Relaxed structures from a DFT study of NF3 adsorbed on hydroxylated wurtzite ZnO(10-10), with 3.0 terminal OH, 3.0 bridging OH and 3.0 H2O per nm²

They can include metastable forms and reference structures, such as a clean host or a free molecule. Learned potentials proposed many of the starting structures, and made any amorphous part.

A slab (F3H32NO80Zn64), relaxed in r2SCAN+rVV10 with the first 88 atoms held:
180
Lattice="12.9027 0 0 0 10.3924 0 0 0 31" pbc="T T F"
H 1.854 4.167 5.003
H 8.318 4.17 5.008
H 1.847 9.373 5
H 8.319 9.37 5.009
H 6.069 4.037 5.57
H 12.515 4.037 5.569
H 6.075 9.238 5.571
H 12.517 9.236 5.568
O 1.286 4.003 5.761
O 5.088 4.026 5.765
O 7.744 4.007 5.762
O 11.533 4.026 5.764
O 1.282 9.206 5.76
O 5.092 9.226 5.764
O 7.747 9.205 5.763
O 11.533 9.224 5.76
H 4.942 3.122 6.176
H 11.389 3.121 6.174
H 4.946 8.321 6.171
H 11.388 8.32 6.169
H 1.544 2.453 6.562
H 7.999 2.456 6.565
H 1.546 7.647 6.561
H 8.002 7.651 6.565
O 4.84 1.925 7.349
O 11.291 1.925 7.347
Zn 1.596 5.087 7.326
Zn 8.048 5.091 7.327
O 4.841 7.121 7.347
O 11.292 7.121 7.347
Zn 1.595 10.286 7.326
Zn 8.048 10.287 7.33
Zn 4.858 0.016 7.388
Zn 11.307 0.016 7.384
O 1.598 1.899 7.387
O 8.049 1.902 7.389
Zn 4.857 5.213 7.388
Zn 11.308 5.212 7.388
O 1.599 7.095 7.386
O 8.051 7.097 7.39
Zn 3.285 2.573 8.286
Zn 6.37 2.577 8.334
Zn 9.738 2.574 8.288
Zn 12.822 2.575 8.333
O 3.223 4.545 8.29
O 9.675 4.546 8.292
Zn 3.287 7.769 8.285
Zn 6.372 7.772 8.333
Zn 9.739 7.77 8.288
Zn 12.823 7.772 8.332
O 3.223 9.742 8.289
O 9.676 9.742 8.292
O 0.008 4.541 8.365
O 6.46 4.542 8.366
O 0.007 9.737 8.365
O 6.46 9.737 8.367
O 3.217 1.942 10.145
O 9.669 1.943 10.146
O 3.217 7.139 10.144
O 9.669 7.139 10.147
O 0 1.941 10.18
O 6.451 1.942 10.181
Zn 0.002 5.164 10.217
Zn 3.221 5.161 10.169
Zn 6.453 5.164 10.218
Zn 9.673 5.161 10.171
O 0 7.138 10.18
O 6.451 7.138 10.181
Zn 0.001 10.359 10.217
Zn 3.221 10.357 10.169
Zn 6.452 10.36 10.218
Zn 9.673 10.357 10.171
Zn 1.617 2.58 11.08
Zn 4.825 2.575 11.082
Zn 8.068 2.58 11.08
Zn 11.278 2.576 11.082
O 1.624 4.546 11.136
O 4.824 4.545 11.131
O 8.075 4.546 11.136
O 11.277 4.545 11.132
Zn 1.617 7.777 11.079
Zn 4.826 7.771 11.081
Zn 8.068 7.777 11.08
Zn 11.279 7.772 11.082
O 1.623 9.742 11.136
O 4.824 9.74 11.131
O 8.075 9.743 11.136
O 11.276 9.74 11.132
O 1.598 1.962 12.951
O 4.843 1.958 12.956
O 8.048 1.963 12.952
O 11.293 1.959 12.955
Zn 1.607 5.191 12.987
Zn 4.842 5.184 12.983
Zn 8.059 5.191 12.989
Zn 11.291 5.185 12.984
O 1.597 7.16 12.951
O 4.844 7.157 12.958
O 8.047 7.16 12.954
O 11.291 7.157 12.957
Zn 1.608 10.386 12.989
Zn 4.843 10.378 12.985
Zn 8.058 10.386 12.991
Zn 11.29 10.379 12.985
Zn 3.217 2.582 13.874
Zn 6.449 2.579 13.917
Zn 9.668 2.584 13.874
Zn 12.9 2.58 13.913
O 0.002 4.557 13.924
O 3.221 4.554 13.899
O 6.453 4.558 13.928
O 9.672 4.557 13.903
Zn 3.217 7.78 13.874
Zn 6.449 7.777 13.922
Zn 9.666 7.78 13.879
Zn 12.899 7.777 13.913
O 0.001 9.754 13.927
O 3.222 9.752 13.903
O 6.453 9.755 13.934
O 9.671 9.753 13.906
O 3.209 1.956 15.721
O 9.663 1.958 15.72
Zn 3.294 5.191 15.742
Zn 9.752 5.196 15.748
O 3.207 7.156 15.722
O 9.656 7.16 15.729
Zn 3.3 10.384 15.749
O 6.448 1.962 15.795
O 12.898 1.963 15.789
Zn 6.384 5.191 15.786
Zn 12.834 5.188 15.783
O 6.446 7.165 15.803
O 12.895 7.16 15.789
Zn 6.384 10.381 15.796
Zn 9.749 10.386 15.753
Zn 12.833 10.384 15.786
Zn 4.814 2.631 16.695
Zn 11.267 2.633 16.696
O 1.617 4.513 16.688
O 4.829 4.539 16.723
O 8.069 4.519 16.688
O 11.284 4.542 16.729
Zn 4.809 7.823 16.707
Zn 11.265 7.829 16.7
O 1.618 9.711 16.692
O 4.83 9.735 16.741
O 8.07 9.714 16.709
O 11.284 9.737 16.734
Zn 1.62 2.506 16.758
Zn 8.075 2.515 16.754
Zn 1.616 7.705 16.757
Zn 8.07 7.706 16.777
H 1.663 5.069 17.512
H 8.128 5.072 17.513
H 1.668 10.265 17.516
H 8.127 10.275 17.529
H 11.19 0.547 17.915
H 4.717 0.55 17.906
H 4.704 5.709 17.889
H 11.196 5.738 17.909
O 1.925 1.425 18.325
O 4.575 1.453 18.319
O 8.404 1.45 18.323
O 11.047 1.452 18.322
O 1.91 6.617 18.321
O 4.553 6.61 18.309
O 8.403 6.61 18.327
O 11.049 6.641 18.321
H 3.593 1.466 18.515
H 10.064 1.469 18.514
H 3.569 6.625 18.502
H 10.065 6.648 18.512
H 1.349 1.588 19.077
H 7.835 1.611 19.08
H 7.852 6.749 19.101
H 1.336 6.779 19.074
N 6.006 8.751 19.498
F 4.728 9.063 19.888
F 6.702 9.886 19.878
F 6.391 7.852 20.484

A slab (F3H32NO80Zn64), relaxed in r2SCAN+rVV10 with the first 88 atoms held:
180
Lattice="12.9027 0 0 0 10.3924 0 0 0 31" pbc="T T F"
H 1.854 4.167 5.003
H 8.318 4.17 5.008
H 1.847 9.373 5
H 8.319 9.37 5.009
H 6.069 4.037 5.57
H 12.515 4.037 5.569
H 6.075 9.238 5.571
H 12.517 9.236 5.568
O 1.286 4.003 5.761
O 5.088 4.026 5.765
O 7.744 4.007 5.762
O 11.533 4.026 5.764
O 1.282 9.206 5.76
O 5.092 9.226 5.764
O 7.747 9.205 5.763
O 11.533 9.224 5.76
H 4.942 3.122 6.176
H 11.389 3.121 6.174
H 4.946 8.321 6.171
H 11.388 8.32 6.169
H 1.544 2.453 6.562
H 7.999 2.456 6.565
H 1.546 7.647 6.561
H 8.002 7.651 6.565
O 4.84 1.925 7.349
O 11.291 1.925 7.347
Zn 1.596 5.087 7.326
Zn 8.048 5.091 7.327
O 4.841 7.121 7.347
O 11.292 7.121 7.347
Zn 1.595 10.286 7.326
Zn 8.048 10.287 7.33
Zn 4.858 0.016 7.388
Zn 11.307 0.016 7.384
O 1.598 1.899 7.387
O 8.049 1.902 7.389
Zn 4.857 5.213 7.388
Zn 11.308 5.212 7.388
O 1.599 7.095 7.386
O 8.051 7.097 7.39
Zn 3.285 2.573 8.286
Zn 6.37 2.577 8.334
Zn 9.738 2.574 8.288
Zn 12.822 2.575 8.333
O 3.223 4.545 8.29
O 9.675 4.546 8.292
Zn 3.287 7.769 8.285
Zn 6.372 7.772 8.333
Zn 9.739 7.77 8.288
Zn 12.823 7.772 8.332
O 3.223 9.742 8.289
O 9.676 9.742 8.292
O 0.008 4.541 8.365
O 6.46 4.542 8.366
O 0.007 9.737 8.365
O 6.46 9.737 8.367
O 3.217 1.942 10.145
O 9.669 1.943 10.146
O 3.217 7.139 10.144
O 9.669 7.139 10.147
O 0 1.941 10.18
O 6.451 1.942 10.181
Zn 0.002 5.164 10.217
Zn 3.221 5.161 10.169
Zn 6.453 5.164 10.218
Zn 9.673 5.161 10.171
O 0 7.138 10.18
O 6.451 7.138 10.181
Zn 0.001 10.359 10.217
Zn 3.221 10.357 10.169
Zn 6.452 10.36 10.218
Zn 9.673 10.357 10.171
Zn 1.617 2.58 11.08
Zn 4.825 2.575 11.082
Zn 8.068 2.58 11.08
Zn 11.278 2.576 11.082
O 1.624 4.546 11.136
O 4.824 4.545 11.131
O 8.075 4.546 11.136
O 11.277 4.545 11.132
Zn 1.617 7.777 11.079
Zn 4.826 7.771 11.081
Zn 8.068 7.777 11.08
Zn 11.279 7.772 11.082
O 1.623 9.742 11.136
O 4.824 9.74 11.131
O 8.075 9.743 11.136
O 11.276 9.74 11.132
O 1.599 1.963 12.952
O 4.843 1.959 12.956
O 8.049 1.964 12.952
O 11.295 1.96 12.956
Zn 1.609 5.19 12.989
Zn 4.842 5.183 12.984
Zn 8.06 5.191 12.989
Zn 11.295 5.184 12.984
O 1.599 7.158 12.952
O 4.843 7.155 12.956
O 8.05 7.159 12.952
O 11.296 7.156 12.957
Zn 1.609 10.386 12.989
Zn 4.842 10.379 12.983
Zn 8.058 10.387 12.988
Zn 11.294 10.379 12.984
Zn -0.001 2.581 13.916
Zn 3.217 2.583 13.877
Zn 6.449 2.58 13.916
Zn 9.669 2.585 13.874
O 0.003 4.558 13.929
O 3.223 4.555 13.903
O 6.454 4.558 13.927
O 9.674 4.557 13.902
Zn 0 7.775 13.918
Zn 3.218 7.778 13.877
Zn 6.45 7.777 13.915
Zn 9.67 7.779 13.875
O 0.004 9.753 13.924
O 3.223 9.751 13.901
O 6.454 9.754 13.927
O 9.671 9.752 13.898
Zn 9.747 -0.001 15.741
O 3.212 1.958 15.725
O 9.662 1.964 15.722
Zn 3.302 5.189 15.749
Zn 9.755 5.19 15.748
O 3.212 7.154 15.725
O 9.665 7.155 15.724
Zn 3.304 10.386 15.746
O 6.447 1.964 15.793
O 12.898 1.964 15.792
Zn 6.385 5.188 15.785
Zn 12.838 5.186 15.79
O 6.449 7.16 15.792
O 12.9 7.159 15.796
Zn 6.384 10.384 15.786
Zn 12.837 10.384 15.783
Zn 4.815 2.632 16.701
Zn 11.267 2.633 16.699
O 1.622 4.509 16.691
O 4.836 4.54 16.733
O 8.072 4.516 16.692
O 11.286 4.542 16.738
Zn 4.817 7.828 16.699
Zn 11.268 7.832 16.698
O 1.623 9.708 16.682
O 4.835 9.736 16.733
O 8.071 9.711 16.69
O 11.279 9.741 16.717
Zn 1.622 2.503 16.762
Zn 8.072 2.509 16.759
Zn 1.623 7.703 16.765
Zn 8.075 7.704 16.758
H 1.679 5.069 17.512
H 8.124 5.071 17.515
H 1.672 10.263 17.507
H 8.123 10.267 17.514
H 4.733 0.539 17.908
H 11.179 0.54 17.902
H 4.743 5.736 17.907
H 11.185 5.741 17.915
O 1.925 1.409 18.322
O 4.585 1.442 18.321
O 8.382 1.426 18.323
O 11.037 1.441 18.319
O 1.941 6.606 18.319
O 4.597 6.639 18.321
O 8.387 6.624 18.325
O 11.038 6.644 18.326
H 3.604 1.449 18.517
H 10.055 1.455 18.514
H 3.615 6.646 18.515
H 10.053 6.655 18.515
H 1.342 1.556 19.072
H 7.809 1.587 19.077
H 1.364 6.741 19.076
H 7.814 6.786 19.079
F 12.726 9.106 19.096
N 0.093 8.385 20.252
F 11.813 8.499 20.936
F 0.908 9.264 20.94

A slab (F3H32NO80Zn64), relaxed in r2SCAN+rVV10 with the first 88 atoms held:
180
Lattice="12.9027 0 0 0 10.3924 0 0 0 31" pbc="T T F"
H 1.854 4.167 5.003
H 8.318 4.17 5.008
H 1.847 9.373 5
H 8.319 9.37 5.009
H 6.069 4.037 5.57
H 12.515 4.037 5.569
H 6.075 9.238 5.571
H 12.517 9.236 5.568
O 1.286 4.003 5.761
O 5.088 4.026 5.765
O 7.744 4.007 5.762
O 11.533 4.026 5.764
O 1.282 9.206 5.76
O 5.092 9.226 5.764
O 7.747 9.205 5.763
O 11.533 9.224 5.76
H 4.942 3.122 6.176
H 11.389 3.121 6.174
H 4.946 8.321 6.171
H 11.388 8.32 6.169
H 1.544 2.453 6.562
H 7.999 2.456 6.565
H 1.546 7.647 6.561
H 8.002 7.651 6.565
O 4.84 1.925 7.349
O 11.291 1.925 7.347
Zn 1.596 5.087 7.326
Zn 8.048 5.091 7.327
O 4.841 7.121 7.347
O 11.292 7.121 7.347
Zn 1.595 10.286 7.326
Zn 8.048 10.287 7.33
Zn 4.858 0.016 7.388
Zn 11.307 0.016 7.384
O 1.598 1.899 7.387
O 8.049 1.902 7.389
Zn 4.857 5.213 7.388
Zn 11.308 5.212 7.388
O 1.599 7.095 7.386
O 8.051 7.097 7.39
Zn 3.285 2.573 8.286
Zn 6.37 2.577 8.334
Zn 9.738 2.574 8.288
Zn 12.822 2.575 8.333
O 3.223 4.545 8.29
O 9.675 4.546 8.292
Zn 3.287 7.769 8.285
Zn 6.372 7.772 8.333
Zn 9.739 7.77 8.288
Zn 12.823 7.772 8.332
O 3.223 9.742 8.289
O 9.676 9.742 8.292
O 0.008 4.541 8.365
O 6.46 4.542 8.366
O 0.007 9.737 8.365
O 6.46 9.737 8.367
O 3.217 1.942 10.145
O 9.669 1.943 10.146
O 3.217 7.139 10.144
O 9.669 7.139 10.147
O 0 1.941 10.18
O 6.451 1.942 10.181
Zn 0.002 5.164 10.217
Zn 3.221 5.161 10.169
Zn 6.453 5.164 10.218
Zn 9.673 5.161 10.171
O 0 7.138 10.18
O 6.451 7.138 10.181
Zn 0.001 10.359 10.217
Zn 3.221 10.357 10.169
Zn 6.452 10.36 10.218
Zn 9.673 10.357 10.171
Zn 1.617 2.58 11.08
Zn 4.825 2.575 11.082
Zn 8.068 2.58 11.08
Zn 11.278 2.576 11.082
O 1.624 4.546 11.136
O 4.824 4.545 11.131
O 8.075 4.546 11.136
O 11.277 4.545 11.132
Zn 1.617 7.777 11.079
Zn 4.826 7.771 11.081
Zn 8.068 7.777 11.08
Zn 11.279 7.772 11.082
O 1.623 9.742 11.136
O 4.824 9.74 11.131
O 8.075 9.743 11.136
O 11.276 9.74 11.132
O 1.599 1.963 12.952
O 4.844 1.959 12.956
O 8.05 1.962 12.952
O 11.295 1.959 12.956
Zn 1.609 5.19 12.989
Zn 4.843 5.183 12.984
Zn 8.06 5.189 12.99
Zn 11.294 5.183 12.985
O 1.599 7.158 12.951
O 4.845 7.155 12.956
O 8.051 7.158 12.952
O 11.296 7.155 12.956
Zn 1.607 10.387 12.988
Zn 4.843 10.379 12.983
Zn 8.061 10.386 12.989
Zn 11.294 10.379 12.984
Zn 3.218 2.584 13.874
Zn 6.45 2.58 13.916
Zn 9.669 2.582 13.876
Zn 12.901 2.58 13.916
O 0.004 4.557 13.927
O 3.223 4.556 13.903
O 6.454 4.558 13.929
O 9.674 4.554 13.903
Zn -0.001 7.776 13.915
Zn 3.219 7.778 13.874
Zn 6.451 7.775 13.917
Zn 9.67 7.778 13.875
O 0.003 9.753 13.927
O 3.221 9.751 13.898
O 6.454 9.752 13.927
O 9.674 9.751 13.901
O 3.212 1.962 15.722
O 9.663 1.957 15.724
Zn 3.304 5.19 15.749
Zn 9.754 5.188 15.749
O 3.214 7.155 15.722
O 9.666 7.152 15.722
Zn 3.297 10.389 15.74
Zn 9.755 10.385 15.747
O 6.448 1.962 15.793
O 12.9 1.963 15.793
Zn 6.387 5.186 15.79
Zn 12.837 5.186 15.786
O -0.001 7.159 15.791
O 6.45 7.16 15.795
Zn 6.389 10.382 15.787
Zn 12.836 10.383 15.786
Zn 4.817 2.634 16.699
Zn 11.267 2.63 16.7
O 1.622 4.514 16.693
O 4.835 4.543 16.738
O 8.073 4.509 16.692
O 11.288 4.538 16.733
Zn 4.818 7.831 16.695
Zn 11.269 7.827 16.699
O 1.621 9.71 16.69
O 4.829 9.74 16.724
O 8.076 9.706 16.686
O 11.287 9.736 16.733
Zn 1.623 2.507 16.76
Zn 8.074 2.504 16.762
Zn 1.624 7.705 16.757
Zn 8.078 7.7 16.763
H 1.673 5.068 17.516
H 8.128 5.066 17.515
H 1.674 10.266 17.513
H 8.123 10.261 17.511
H 4.724 0.531 17.877
H 11.183 0.539 17.91
H 4.733 5.744 17.914
H 11.194 5.736 17.909
O 1.933 1.421 18.323
O 4.588 1.429 18.31
O 8.378 1.413 18.321
O 11.035 1.442 18.321
O 1.935 6.626 18.325
O 4.582 6.649 18.322
O 8.397 6.606 18.319
O 11.046 6.64 18.32
H 3.608 1.446 18.51
H 10.053 1.451 18.516
H 10.062 6.648 18.51
H 3.597 6.658 18.511
H 1.36 1.582 19.077
H 7.799 1.56 19.074
H 1.361 6.787 19.078
H 7.836 6.781 19.078
F 6.588 8.971 19.232
N 5.44 9.105 20.019
F 5.767 10.204 20.782
F 5.61 8.08 20.922

A slab (F3H32NO80Zn64), relaxed in r2SCAN+rVV10 with the first 88 atoms held:
180
Lattice="12.9027 0 0 0 10.3924 0 0 0 31" pbc="T T F"
H 1.854 4.167 5.003
H 8.318 4.17 5.008
H 1.847 9.373 5
H 8.319 9.37 5.009
H 6.069 4.037 5.57
H 12.515 4.037 5.569
H 6.075 9.238 5.571
H 12.517 9.236 5.568
O 1.286 4.003 5.761
O 5.088 4.026 5.765
O 7.744 4.007 5.762
O 11.533 4.026 5.764
O 1.282 9.206 5.76
O 5.092 9.226 5.764
O 7.747 9.205 5.763
O 11.533 9.224 5.76
H 4.942 3.122 6.176
H 11.389 3.121 6.174
H 4.946 8.321 6.171
H 11.388 8.32 6.169
H 1.544 2.453 6.562
H 7.999 2.456 6.565
H 1.546 7.647 6.561
H 8.002 7.651 6.565
O 4.84 1.925 7.349
O 11.291 1.925 7.347
Zn 1.596 5.087 7.326
Zn 8.048 5.091 7.327
O 4.841 7.121 7.347
O 11.292 7.121 7.347
Zn 1.595 10.286 7.326
Zn 8.048 10.287 7.33
Zn 4.858 0.016 7.388
Zn 11.307 0.016 7.384
O 1.598 1.899 7.387
O 8.049 1.902 7.389
Zn 4.857 5.213 7.388
Zn 11.308 5.212 7.388
O 1.599 7.095 7.386
O 8.051 7.097 7.39
Zn 3.285 2.573 8.286
Zn 6.37 2.577 8.334
Zn 9.738 2.574 8.288
Zn 12.822 2.575 8.333
O 3.223 4.545 8.29
O 9.675 4.546 8.292
Zn 3.287 7.769 8.285
Zn 6.372 7.772 8.333
Zn 9.739 7.77 8.288
Zn 12.823 7.772 8.332
O 3.223 9.742 8.289
O 9.676 9.742 8.292
O 0.008 4.541 8.365
O 6.46 4.542 8.366
O 0.007 9.737 8.365
O 6.46 9.737 8.367
O 3.217 1.942 10.145
O 9.669 1.943 10.146
O 3.217 7.139 10.144
O 9.669 7.139 10.147
O 0 1.941 10.18
O 6.451 1.942 10.181
Zn 0.002 5.164 10.217
Zn 3.221 5.161 10.169
Zn 6.453 5.164 10.218
Zn 9.673 5.161 10.171
O 0 7.138 10.18
O 6.451 7.138 10.181
Zn 0.001 10.359 10.217
Zn 3.221 10.357 10.169
Zn 6.452 10.36 10.218
Zn 9.673 10.357 10.171
Zn 1.617 2.58 11.08
Zn 4.825 2.575 11.082
Zn 8.068 2.58 11.08
Zn 11.278 2.576 11.082
O 1.624 4.546 11.136
O 4.824 4.545 11.131
O 8.075 4.546 11.136
O 11.277 4.545 11.132
Zn 1.617 7.777 11.079
Zn 4.826 7.771 11.081
Zn 8.068 7.777 11.08
Zn 11.279 7.772 11.082
O 1.623 9.742 11.136
O 4.824 9.74 11.131
O 8.075 9.743 11.136
O 11.276 9.74 11.132
O 1.597 1.964 12.952
O 4.842 1.959 12.957
O 8.049 1.963 12.953
O 11.294 1.96 12.957
Zn 1.608 5.191 12.989
Zn 4.841 5.184 12.984
Zn 8.059 5.19 12.989
Zn 11.293 5.184 12.984
O 1.598 7.159 12.952
O 4.843 7.156 12.956
O 8.049 7.159 12.953
O 11.294 7.156 12.957
Zn 1.605 10.387 12.987
Zn 4.841 10.379 12.983
Zn 8.06 10.386 12.989
Zn 11.292 10.38 12.984
Zn 3.217 2.585 13.874
Zn 6.449 2.581 13.916
Zn 9.668 2.583 13.877
Zn 12.899 2.581 13.916
O 0.003 4.558 13.928
O 3.222 4.558 13.903
O 6.453 4.558 13.928
O 9.673 4.556 13.902
Zn 3.217 7.779 13.875
Zn 6.45 7.775 13.918
Zn 9.668 7.778 13.877
Zn 12.9 7.777 13.916
O 0.001 9.754 13.928
O 3.219 9.752 13.898
O 6.453 9.753 13.924
O 9.673 9.751 13.901
Zn 3.293 0 15.741
O 3.208 1.965 15.723
O 9.661 1.958 15.724
Zn 3.301 5.191 15.749
Zn 9.751 5.189 15.749
O 3.211 7.155 15.724
O 9.661 7.154 15.725
Zn 9.752 10.386 15.747
O 6.445 1.964 15.793
O 12.896 1.965 15.794
Zn 6.384 5.186 15.789
Zn 12.835 5.188 15.787
O 6.447 7.16 15.796
O 12.899 7.161 15.793
Zn 6.384 10.384 15.783
Zn 12.833 10.384 15.787
Zn 4.814 2.633 16.7
Zn 11.264 2.632 16.701
O 1.619 4.517 16.694
O 4.833 4.543 16.738
O 8.071 4.509 16.69
O 11.285 4.54 16.733
Zn 4.814 7.833 16.697
Zn 11.266 7.828 16.7
O 1.618 9.712 16.691
O 4.825 9.742 16.717
O 8.072 9.708 16.683
O 11.283 9.737 16.734
Zn 1.619 2.51 16.76
Zn 8.071 2.504 16.762
Zn 1.622 7.705 16.759
Zn 8.072 7.702 16.766
H 1.671 5.071 17.517
H 8.128 5.069 17.511
H 1.67 10.268 17.514
H 8.121 10.262 17.508
H 4.726 0.541 17.904
H 11.18 0.541 17.911
H 4.733 5.741 17.911
H 11.19 5.737 17.909
O 1.928 1.425 18.324
O 4.583 1.442 18.32
O 8.374 1.412 18.322
O 11.032 1.444 18.323
O 1.936 6.627 18.326
O 4.588 6.645 18.325
O 8.39 6.604 18.32
O 11.043 6.639 18.322
H 3.601 1.456 18.514
H 10.05 1.452 18.517
H 10.061 6.647 18.515
H 3.604 6.657 18.517
H 1.355 1.586 19.078
H 7.792 1.557 19.072
H 7.811 6.738 19.075
H 1.363 6.789 19.08
F 6.292 9.104 19.084
N 6.509 8.373 20.245
F 5.296 8.481 20.875
F 7.291 9.247 20.977

A slab (F3H32NO80Zn64), relaxed in r2SCAN+rVV10 with the first 88 atoms held:
180
Lattice="12.9027 0 0 0 10.3924 0 0 0 31" pbc="T T F"
H 1.854 4.167 5.003
H 8.318 4.17 5.008
H 1.847 9.373 5
H 8.319 9.37 5.009
H 6.069 4.037 5.57
H 12.515 4.037 5.569
H 6.075 9.238 5.571
H 12.517 9.236 5.568
O 1.286 4.003 5.761
O 5.088 4.026 5.765
O 7.744 4.007 5.762
O 11.533 4.026 5.764
O 1.282 9.206 5.76
O 5.092 9.226 5.764
O 7.747 9.205 5.763
O 11.533 9.224 5.76
H 4.942 3.122 6.176
H 11.389 3.121 6.174
H 4.946 8.321 6.171
H 11.388 8.32 6.169
H 1.544 2.453 6.562
H 7.999 2.456 6.565
H 1.546 7.647 6.561
H 8.002 7.651 6.565
O 4.84 1.925 7.349
O 11.291 1.925 7.347
Zn 1.596 5.087 7.326
Zn 8.048 5.091 7.327
O 4.841 7.121 7.347
O 11.292 7.121 7.347
Zn 1.595 10.286 7.326
Zn 8.048 10.287 7.33
Zn 4.858 0.016 7.388
Zn 11.307 0.016 7.384
O 1.598 1.899 7.387
O 8.049 1.902 7.389
Zn 4.857 5.213 7.388
Zn 11.308 5.212 7.388
O 1.599 7.095 7.386
O 8.051 7.097 7.39
Zn 3.285 2.573 8.286
Zn 6.37 2.577 8.334
Zn 9.738 2.574 8.288
Zn 12.822 2.575 8.333
O 3.223 4.545 8.29
O 9.675 4.546 8.292
Zn 3.287 7.769 8.285
Zn 6.372 7.772 8.333
Zn 9.739 7.77 8.288
Zn 12.823 7.772 8.332
O 3.223 9.742 8.289
O 9.676 9.742 8.292
O 0.008 4.541 8.365
O 6.46 4.542 8.366
O 0.007 9.737 8.365
O 6.46 9.737 8.367
O 3.217 1.942 10.145
O 9.669 1.943 10.146
O 3.217 7.139 10.144
O 9.669 7.139 10.147
O 0 1.941 10.18
O 6.451 1.942 10.181
Zn 0.002 5.164 10.217
Zn 3.221 5.161 10.169
Zn 6.453 5.164 10.218
Zn 9.673 5.161 10.171
O 0 7.138 10.18
O 6.451 7.138 10.181
Zn 0.001 10.359 10.217
Zn 3.221 10.357 10.169
Zn 6.452 10.36 10.218
Zn 9.673 10.357 10.171
Zn 1.617 2.58 11.08
Zn 4.825 2.575 11.082
Zn 8.068 2.58 11.08
Zn 11.278 2.576 11.082
O 1.624 4.546 11.136
O 4.824 4.545 11.131
O 8.075 4.546 11.136
O 11.277 4.545 11.132
Zn 1.617 7.777 11.079
Zn 4.826 7.771 11.081
Zn 8.068 7.777 11.08
Zn 11.279 7.772 11.082
O 1.623 9.742 11.136
O 4.824 9.74 11.131
O 8.075 9.743 11.136
O 11.276 9.74 11.132
O 4.84 1.955 12.949
O 8.054 1.962 12.947
O 1.606 7.154 12.948
O 4.852 7.156 12.949
O 1.601 1.965 12.95
O 11.299 1.963 12.965
Zn 1.605 5.185 12.993
Zn 4.831 5.184 12.982
Zn 8.056 5.198 12.979
Zn 11.298 5.193 12.977
O 8.079 7.165 12.967
O 11.287 7.161 12.964
Zn 1.627 10.388 12.989
Zn 4.83 10.376 12.993
Zn 8.05 10.385 12.986
Zn 11.286 10.378 12.986
Zn 0.012 2.573 13.92
Zn 3.222 2.572 13.888
Zn 6.445 2.573 13.907
Zn 9.665 2.593 13.862
O 3.216 4.546 13.896
O 6.454 4.552 13.902
O 9.679 4.57 13.905
O 12.891 4.551 13.943
Zn 0.004 7.788 13.893
Zn 3.229 7.793 13.866
Zn 6.458 7.785 13.904
Zn 9.682 7.774 13.934
O 9.662 9.742 13.892
O 0.008 9.762 13.907
O 3.219 9.762 13.937
O 6.449 9.759 13.927
Zn 9.703 0.008 15.727
O 3.215 1.963 15.73
O 9.642 1.981 15.711
Zn 3.309 5.176 15.745
Zn 9.675 5.214 15.726
O 3.248 7.136 15.695
Zn 3.294 0.006 15.814
O 0.042 1.984 15.816
O 6.447 1.954 15.772
Zn 6.378 5.192 15.753
Zn 12.858 5.202 15.783
O 12.895 7.143 15.756
O 6.48 7.158 15.766
O 9.725 7.163 15.827
Zn 6.364 10.377 15.797
Zn 12.866 10.391 15.766
Zn 11.269 2.482 16.69
Zn 4.83 2.625 16.715
O 1.609 4.546 16.678
O 4.847 4.538 16.713
O 8.061 4.505 16.67
O 11.256 4.464 16.705
Zn 1.632 7.651 16.686
Zn 4.842 7.82 16.676
Zn 11.331 7.923 16.72
O 1.611 9.652 16.666
O 4.833 9.72 16.748
O 8.062 9.693 16.7
O 11.272 9.834 16.657
Zn 1.647 2.497 16.828
Zn 8.047 2.509 16.762
Zn 8.075 7.698 16.813
H 1.686 5.017 17.535
H 8.025 5.097 17.488
H 8.11 10.263 17.517
H 1.457 9.899 17.615
H 11.031 4.817 17.651
H 4.783 5.714 17.874
H 11.174 0.543 17.996
H 4.726 0.617 18.031
O 8.349 1.407 18.309
O 8.112 6.498 18.316
O 4.668 6.619 18.3
F 2.042 6.678 18.277
O 4.643 1.541 18.369
O 10.989 1.451 18.368
H 9.999 1.452 18.531
H 3.7 6.65 18.507
F 11.874 7.546 18.52
H 3.627 1.684 18.578
O 2.196 2.067 18.57
O 10.521 5.406 18.942
H 9.616 5.789 18.851
H 7.397 6.617 18.949
H 1.622 1.455 19.046
H 11.098 6.203 18.991
H 7.768 1.565 19.059
F 0.77 10.093 19.061
N 0.438 8.553 19.89
O 12.703 8.771 20.761
